Relaxed surfaces of Zr3GeN (Cmcm)

Miller indices refer to the conventional cell with roughly a = 3.5 Å, b = 11.2 Å, c = 8.7 Å. A slab's termination, or an adsorbate's site, needn't be the most stable one. Unless it was free, the lattice is the bulk crystal's, which may come from another functional.

A (130) slab (8 Ge, 8 N and 24 Zr atoms), relaxed in r2SCAN:
40
Lattice="7.6658 0 0 0 8.6373 0 0 0 23.8878" pbc="T T F"
Ge 2.011 6.478 7.39
Zr 4.696 6.478 7.827
Zr 7.361 4.812 7.926
Zr 7.361 8.144 7.926
N 5.173 4.328 8.15
N 5.173 8.628 8.15
Ge 0.729 2.159 8.246
Zr 2.979 0.448 8.481
Zr 2.979 3.871 8.481
Zr 5.651 2.159 8.629
Ge 7.3 6.478 10.057
Zr 2.404 6.478 10.235
Zr 5.101 4.754 10.455
Zr 5.101 8.201 10.455
N 2.848 0.015 10.686
N 2.848 4.303 10.686
Zr 0.622 0.471 10.876
Zr 0.622 3.847 10.876
Zr 3.359 2.159 11.148
Ge 6.114 2.159 11.273
Ge 4.894 6.478 12.615
Zr 7.648 6.478 12.739
Zr 2.719 4.79 13.012
Zr 2.719 8.166 13.012
N 0.493 4.334 13.202
N 0.493 8.622 13.202
Zr 5.906 0.436 13.433
Zr 5.906 3.883 13.433
Zr 0.937 2.159 13.653
Ge 3.708 2.159 13.831
Zr 5.356 6.478 15.259
Zr 0.363 4.766 15.407
Zr 0.363 8.19 15.407
Ge 2.613 6.478 15.641
N 5.835 0.009 15.738
N 5.835 4.309 15.738
Zr 3.646 0.494 15.962
Zr 3.646 3.825 15.962
Zr 6.311 2.159 16.06
Ge 1.33 2.159 16.498

A (130) slab with H added as an adsorbate (8 Ge, 1 H, 8 N and 24 Zr atoms), relaxed in r2SCAN with the first 20 atoms held:
41
Lattice="7.6658 0 0 0 8.6373 0 0 0 23.8878" pbc="T T F"
Ge 2.011 6.478 6.14
Zr 4.696 6.478 6.577
Zr 7.361 4.812 6.676
Zr 7.361 8.144 6.676
N 5.173 4.328 6.9
N 5.173 8.628 6.9
Ge 0.729 2.159 6.996
Zr 2.979 0.448 7.231
Zr 2.979 3.871 7.231
Zr 5.651 2.159 7.379
Ge 7.3 6.478 8.807
Zr 2.404 6.478 8.985
Zr 5.101 4.754 9.205
Zr 5.101 8.201 9.205
N 2.848 0.015 9.436
N 2.848 4.303 9.436
Zr 0.622 0.471 9.626
Zr 0.622 3.847 9.626
Zr 3.359 2.159 9.898
Ge 6.114 2.159 10.023
Ge 4.895 6.478 11.366
Zr 7.652 6.478 11.491
Zr 2.722 4.788 11.757
Zr 2.722 8.169 11.757
N 0.488 4.333 11.954
N 0.488 8.623 11.954
Zr 5.899 0.438 12.185
Zr 5.899 3.881 12.185
Zr 0.937 2.16 12.391
Ge 3.699 2.16 12.577
Zr 5.35 6.478 14.014
Zr 0.367 4.758 14.159
Zr 0.367 8.199 14.159
Ge 2.603 6.478 14.383
N 5.837 0.005 14.488
N 5.837 4.315 14.488
Zr 3.64 0.489 14.72
Zr 3.64 3.83 14.721
Zr 6.309 2.16 14.82
Ge 1.3 2.16 15.224
H 4.444 2.159 15.732

A (130) slab with H added as an adsorbate (8 Ge, 1 H, 8 N and 24 Zr atoms), relaxed in r2SCAN with the first 20 atoms held:
41
Lattice="7.6658 0 0 0 8.6373 0 0 0 23.8878" pbc="T T F"
Ge 2.011 6.478 6.14
Zr 4.696 6.478 6.577
Zr 7.361 4.812 6.676
Zr 7.361 8.144 6.676
N 5.173 4.328 6.9
N 5.173 8.628 6.9
Ge 0.729 2.159 6.996
Zr 2.979 0.448 7.231
Zr 2.979 3.871 7.231
Zr 5.651 2.159 7.379
Ge 7.3 6.478 8.807
Zr 2.404 6.478 8.985
Zr 5.101 4.754 9.205
Zr 5.101 8.201 9.205
N 2.848 0.015 9.436
N 2.848 4.303 9.436
Zr 0.622 0.471 9.626
Zr 0.622 3.847 9.626
Zr 3.359 2.159 9.898
Ge 6.114 2.159 10.023
Ge 4.897 6.478 11.377
Zr 7.648 6.478 11.489
Zr 2.715 4.788 11.753
Zr 2.715 8.168 11.753
N 0.489 4.336 11.967
N 0.489 8.62 11.967
Zr 5.902 0.435 12.189
Zr 5.902 3.883 12.189
Zr 0.934 2.159 12.383
Ge 3.698 2.159 12.571
Zr 5.36 6.478 14.042
Zr 0.348 4.786 14.181
Zr 0.348 8.17 14.181
Ge 2.609 6.478 14.349
N 5.79 0.041 14.479
N 5.79 4.277 14.479
Zr 3.624 0.494 14.698
Zr 3.624 3.824 14.698
Zr 6.29 2.159 14.812
H 7.209 6.478 15.015
Ge 1.31 2.159 15.203

A (130) slab with OH added as an adsorbate (8 Ge, 1 H, 8 N, 1 O and 24 Zr atoms), relaxed in r2SCAN with the first 20 atoms held:
42
Lattice="7.6658 0 0 0 8.6373 0 0 0 23.8878" pbc="T T F"
Ge 2.011 6.478 6.14
Zr 4.696 6.478 6.577
Zr 7.361 4.812 6.676
Zr 7.361 8.144 6.676
N 5.173 4.328 6.9
N 5.173 8.628 6.9
Ge 0.729 2.159 6.996
Zr 2.979 0.448 7.231
Zr 2.979 3.871 7.231
Zr 5.651 2.159 7.379
Ge 7.3 6.478 8.807
Zr 2.404 6.478 8.985
Zr 5.101 4.754 9.205
Zr 5.101 8.201 9.205
N 2.848 0.015 9.436
N 2.848 4.303 9.436
Zr 0.622 0.471 9.626
Zr 0.622 3.847 9.626
Zr 3.359 2.159 9.898
Ge 6.114 2.159 10.023
Ge 4.897 6.478 11.369
Zr 7.649 6.478 11.49
Zr 2.722 4.788 11.753
Zr 2.722 8.168 11.753
N 0.487 4.334 11.949
N 0.487 8.622 11.949
Zr 5.901 0.446 12.189
Zr 5.901 3.872 12.189
Zr 0.933 2.159 12.387
Ge 3.689 2.159 12.58
Zr 5.356 6.478 14.015
Zr 0.384 4.758 14.157
Zr 0.384 8.198 14.157
Ge 2.624 6.478 14.402
N 5.863 4.323 14.473
N 5.863 8.633 14.474
Zr 3.642 0.5 14.72
Zr 3.643 3.819 14.72
Zr 6.322 2.159 14.846
Ge 1.273 2.159 15.218
O 4.496 2.16 16.097
H 4.278 2.161 17.032

A (130) slab with OH added as an adsorbate (8 Ge, 1 H, 8 N, 1 O and 24 Zr atoms), relaxed in r2SCAN with the first 20 atoms held:
42
Lattice="7.6658 0 0 0 8.6373 0 0 0 23.8878" pbc="T T F"
Ge 2.011 6.478 6.14
Zr 4.696 6.478 6.577
Zr 7.361 4.812 6.676
Zr 7.361 8.144 6.676
N 5.173 4.328 6.9
N 5.173 8.628 6.9
Ge 0.729 2.159 6.996
Zr 2.979 0.448 7.231
Zr 2.979 3.871 7.231
Zr 5.651 2.159 7.379
Ge 7.3 6.478 8.807
Zr 2.404 6.478 8.985
Zr 5.101 4.754 9.205
Zr 5.101 8.201 9.205
N 2.848 0.015 9.436
N 2.848 4.303 9.436
Zr 0.622 0.471 9.626
Zr 0.622 3.847 9.626
Zr 3.359 2.159 9.898
Ge 6.114 2.159 10.023
Ge 4.899 6.478 11.381
Zr 7.647 6.478 11.503
Zr 2.715 4.786 11.752
Zr 2.715 8.17 11.752
N 0.49 4.333 11.973
N 0.49 8.623 11.973
Zr 5.906 0.436 12.186
Zr 5.906 3.883 12.186
Zr 0.937 2.16 12.39
Ge 3.697 2.16 12.565
Zr 5.372 6.478 14.059
Zr 0.354 4.796 14.201
Zr 0.354 8.161 14.201
Ge 2.645 6.478 14.312
N 5.764 0.075 14.464
N 5.764 4.245 14.463
Zr 3.619 0.495 14.688
Zr 3.619 3.824 14.688
Zr 6.293 2.16 14.804
Ge 1.307 2.16 15.224
O 7.164 6.478 15.436
H 7.095 6.48 16.396

A (130) slab with Cl added as an adsorbate (1 Cl, 8 Ge, 8 N and 24 Zr atoms), relaxed in r2SCAN with the first 20 atoms held:
41
Lattice="7.6658 0 0 0 8.6373 0 0 0 23.8878" pbc="T T F"
Ge 2.011 6.478 6.14
Zr 4.696 6.478 6.577
Zr 7.361 4.812 6.676
Zr 7.361 8.144 6.676
N 5.173 4.328 6.9
N 5.173 8.628 6.9
Ge 0.729 2.159 6.996
Zr 2.979 0.448 7.231
Zr 2.979 3.871 7.231
Zr 5.651 2.159 7.379
Ge 7.3 6.478 8.807
Zr 2.404 6.478 8.985
Zr 5.101 4.754 9.205
Zr 5.101 8.201 9.205
N 2.848 0.015 9.436
N 2.848 4.303 9.436
Zr 0.622 0.471 9.626
Zr 0.622 3.847 9.626
Zr 3.359 2.159 9.898
Ge 6.114 2.159 10.023
Ge 4.895 6.478 11.365
Zr 7.654 6.478 11.486
Zr 2.721 4.784 11.75
Zr 2.721 8.172 11.751
N 0.483 4.332 11.948
N 0.483 8.624 11.948
Zr 5.898 0.437 12.181
Zr 5.898 3.881 12.181
Zr 0.938 2.159 12.375
Ge 3.705 2.159 12.607
Zr 5.344 6.478 14.009
Zr 0.366 4.753 14.151
Zr 0.366 8.203 14.151
Ge 2.603 6.478 14.369
N 5.843 4.322 14.47
N 5.843 8.634 14.47
Zr 3.629 0.47 14.754
Zr 6.297 2.16 14.826
Zr 3.629 3.849 14.754
Ge 1.261 2.159 15.184
Cl 4.476 2.16 16.697

A (130) slab with Cl added as an adsorbate (1 Cl, 8 Ge, 8 N and 24 Zr atoms), relaxed in r2SCAN with the first 20 atoms held:
41
Lattice="7.6658 0 0 0 8.6373 0 0 0 23.8878" pbc="T T F"
Ge 2.011 6.478 6.14
Zr 4.696 6.478 6.577
Zr 7.361 4.812 6.676
Zr 7.361 8.144 6.676
N 5.173 4.328 6.9
N 5.173 8.628 6.9
Ge 0.729 2.159 6.996
Zr 2.979 0.448 7.231
Zr 2.979 3.871 7.231
Zr 5.651 2.159 7.379
Ge 7.3 6.478 8.807
Zr 2.404 6.478 8.985
Zr 5.101 4.754 9.205
Zr 5.101 8.201 9.205
N 2.848 0.015 9.436
N 2.848 4.303 9.436
Zr 0.622 0.471 9.626
Zr 0.622 3.847 9.626
Zr 3.359 2.159 9.898
Ge 6.114 2.159 10.023
Ge 4.903 6.478 11.386
Zr 7.651 6.478 11.516
Zr 2.714 4.786 11.751
Zr 2.714 8.17 11.751
N 0.487 4.333 11.971
N 0.487 8.623 11.972
Zr 5.905 0.438 12.186
Zr 5.905 3.881 12.186
Zr 0.936 2.16 12.387
Ge 3.694 2.16 12.563
Zr 5.357 6.478 14.074
Zr 0.361 4.771 14.21
Zr 0.361 8.186 14.211
Ge 2.629 6.478 14.282
N 5.773 0.07 14.444
N 5.773 4.25 14.444
Zr 3.619 0.499 14.686
Zr 3.619 3.82 14.686
Zr 6.291 2.16 14.804
Ge 1.309 2.16 15.223
Cl 7.146 6.478 16.066

A (130) slab with N added as an adsorbate (8 Ge, 9 N and 24 Zr atoms), relaxed in r2SCAN with the first 20 atoms held:
41
Lattice="7.6658 0 0 0 8.6373 0 0 0 23.8878" pbc="T T F"
Ge 2.011 6.478 6.14
Zr 4.696 6.478 6.577
Zr 7.361 4.812 6.676
Zr 7.361 8.144 6.676
N 5.173 4.328 6.9
N 5.173 8.628 6.9
Ge 0.729 2.159 6.996
Zr 2.979 0.448 7.231
Zr 2.979 3.871 7.231
Zr 5.651 2.159 7.379
Ge 7.3 6.478 8.807
Zr 2.404 6.478 8.985
Zr 5.101 4.754 9.205
Zr 5.101 8.201 9.205
N 2.848 0.015 9.436
N 2.848 4.303 9.436
Zr 0.622 0.471 9.626
Zr 0.622 3.847 9.626
Zr 3.359 2.159 9.898
Ge 6.114 2.159 10.023
Ge 4.903 6.478 11.372
Zr 7.649 6.478 11.494
Zr 2.713 4.802 11.724
Zr 2.713 8.154 11.724
N 0.482 4.328 11.961
N 0.482 8.628 11.961
Zr 5.892 0.457 12.198
Zr 5.892 3.861 12.198
Zr 0.924 2.159 12.384
Ge 3.67 2.159 12.591
Zr 5.358 6.478 14.001
Zr 0.383 4.749 14.166
Zr 0.383 8.207 14.166
N 5.868 4.33 14.429
Ge 2.6 6.478 14.375
N 5.868 8.626 14.429
Zr 3.682 0.545 14.829
Zr 3.682 3.774 14.829
Zr 6.264 2.159 14.915
Ge 1.236 2.159 15.195
N 4.405 2.159 15.821

A (130) slab with S added as an adsorbate (8 Ge, 8 N, 1 S and 24 Zr atoms), relaxed in r2SCAN with the first 20 atoms held:
41
Lattice="7.6658 0 0 0 8.6373 0 0 0 23.8878" pbc="T T F"
Ge 2.011 6.478 6.14
Zr 4.696 6.478 6.577
Zr 7.361 4.812 6.676
Zr 7.361 8.144 6.676
N 5.173 4.328 6.9
N 5.173 8.628 6.9
Ge 0.729 2.159 6.996
Zr 2.979 0.448 7.231
Zr 2.979 3.871 7.231
Zr 5.651 2.159 7.379
Ge 7.3 6.478 8.807
Zr 2.404 6.478 8.985
Zr 5.101 4.754 9.205
Zr 5.101 8.201 9.205
N 2.848 0.015 9.436
N 2.848 4.303 9.436
Zr 0.622 0.471 9.626
Zr 0.622 3.847 9.626
Zr 3.359 2.159 9.898
Ge 6.114 2.159 10.023
Ge 4.889 6.478 11.367
Zr 7.648 6.478 11.488
Zr 2.712 4.788 11.743
Zr 2.712 8.168 11.743
N 0.476 4.329 11.952
N 0.476 8.627 11.952
Zr 5.891 0.44 12.183
Zr 5.891 3.879 12.183
Zr 0.932 2.159 12.37
Ge 3.696 2.159 12.619
Zr 5.338 6.478 14.002
Zr 0.365 4.748 14.153
Zr 0.365 8.208 14.153
N 5.849 4.323 14.435
Ge 2.596 6.478 14.386
N 5.849 8.633 14.435
Zr 3.63 0.485 14.805
Zr 3.631 3.834 14.805
Zr 6.264 2.159 14.885
Ge 1.241 2.159 15.159
S 4.417 2.159 16.597

A (130) slab with O added as an adsorbate (8 Ge, 8 N, 1 O and 24 Zr atoms), relaxed in r2SCAN with the first 20 atoms held:
41
Lattice="7.6658 0 0 0 8.6373 0 0 0 23.8878" pbc="T T F"
Ge 2.011 6.478 6.14
Zr 4.696 6.478 6.577
Zr 7.361 4.812 6.676
Zr 7.361 8.144 6.676
N 5.173 4.328 6.9
N 5.173 8.628 6.9
Ge 0.729 2.159 6.996
Zr 2.979 0.448 7.231
Zr 2.979 3.871 7.231
Zr 5.651 2.159 7.379
Ge 7.3 6.478 8.807
Zr 2.404 6.478 8.985
Zr 5.101 4.754 9.205
Zr 5.101 8.201 9.205
N 2.848 0.015 9.436
N 2.848 4.303 9.436
Zr 0.622 0.471 9.626
Zr 0.622 3.847 9.626
Zr 3.359 2.159 9.898
Ge 6.114 2.159 10.023
Ge 4.904 6.478 11.376
Zr 7.649 6.478 11.491
Zr 2.721 4.799 11.743
Zr 2.721 8.157 11.743
N 0.49 4.335 11.952
N 0.49 8.621 11.952
Zr 5.899 0.459 12.202
Zr 5.899 3.859 12.202
Zr 0.923 2.159 12.379
Ge 3.672 2.159 12.573
Zr 5.368 6.478 14.018
Zr 0.407 4.757 14.159
Zr 0.407 8.199 14.159
N 5.895 4.327 14.45
Ge 2.635 6.478 14.409
N 5.895 8.628 14.45
Zr 3.681 0.549 14.768
Zr 3.681 3.769 14.769
Zr 6.328 2.159 14.874
Ge 1.291 2.159 15.2
O 4.504 2.159 15.837

A (130) slab with O added as an adsorbate (8 Ge, 8 N, 1 O and 24 Zr atoms), relaxed in r2SCAN with the first 20 atoms held:
41
Lattice="7.6658 0 0 0 8.6373 0 0 0 23.8878" pbc="T T F"
Ge 2.011 6.478 6.14
Zr 4.696 6.478 6.577
Zr 7.361 4.812 6.676
Zr 7.361 8.144 6.676
N 5.173 4.328 6.9
N 5.173 8.628 6.9
Ge 0.729 2.159 6.996
Zr 2.979 0.448 7.231
Zr 2.979 3.871 7.231
Zr 5.651 2.159 7.379
Ge 7.3 6.478 8.807
Zr 2.404 6.478 8.985
Zr 5.101 4.754 9.205
Zr 5.101 8.201 9.205
N 2.848 0.015 9.436
N 2.848 4.303 9.436
Zr 0.622 0.471 9.626
Zr 0.622 3.847 9.626
Zr 3.359 2.159 9.898
Ge 6.114 2.159 10.023
Ge 4.89 6.478 11.38
Zr 7.644 6.478 11.49
Zr 2.704 4.784 11.757
Zr 2.704 8.171 11.757
N 0.487 4.327 11.981
N 0.487 8.628 11.981
Zr 5.905 0.432 12.193
Zr 5.905 3.886 12.193
Zr 0.927 2.159 12.401
Ge 3.692 2.159 12.569
Zr 5.395 6.477 14.076
Zr 0.331 4.834 14.248
Zr 0.331 8.12 14.248
Ge 2.663 6.477 14.303
N 5.741 0.101 14.452
N 5.741 4.216 14.452
Zr 3.612 0.49 14.7
Zr 3.611 3.827 14.701
Zr 6.282 2.159 14.824
Ge 1.303 2.158 15.222
O 7.168 6.477 15.204

A (130) slab with N added as an adsorbate (6 Ge, 7 N and 18 Zr atoms), relaxed in RPBE with the first 16 atoms held:
31
Lattice="7.7224 0 0 0 8.7162 0 0 0 21.3829" pbc="T T F"
Ge 2.074 6.537 6.102
Zr 7.422 4.848 6.677
Zr 4.769 6.537 6.662
Zr 7.422 8.227 6.677
N 5.241 0.004 6.938
N 5.241 4.354 6.938
Ge 0.76 2.179 6.956
Zr 3.06 0.462 7.246
Zr 3.06 3.896 7.246
Zr 5.722 2.179 7.429
Ge 7.346 6.537 8.803
Zr 2.417 6.537 8.944
Zr 5.166 4.843 9.342
Zr 5.166 8.231 9.342
N 2.911 0 9.441
N 2.911 4.358 9.441
Zr 0.656 0.491 9.569
Zr 0.656 3.867 9.569
Zr 3.401 2.179 9.925
Ge 6.175 2.179 10.083
Zr 0.098 6.537 11.439
Zr 2.793 4.801 11.643
Zr 2.793 8.273 11.643
N 0.615 4.387 11.888
Ge 5.053 6.537 11.932
N 0.615 8.687 11.888
Zr 6.162 0.541 12.325
Zr 1.015 2.179 12.327
Zr 6.162 3.817 12.325
Ge 3.666 2.179 12.743
N 6.893 2.179 13.309
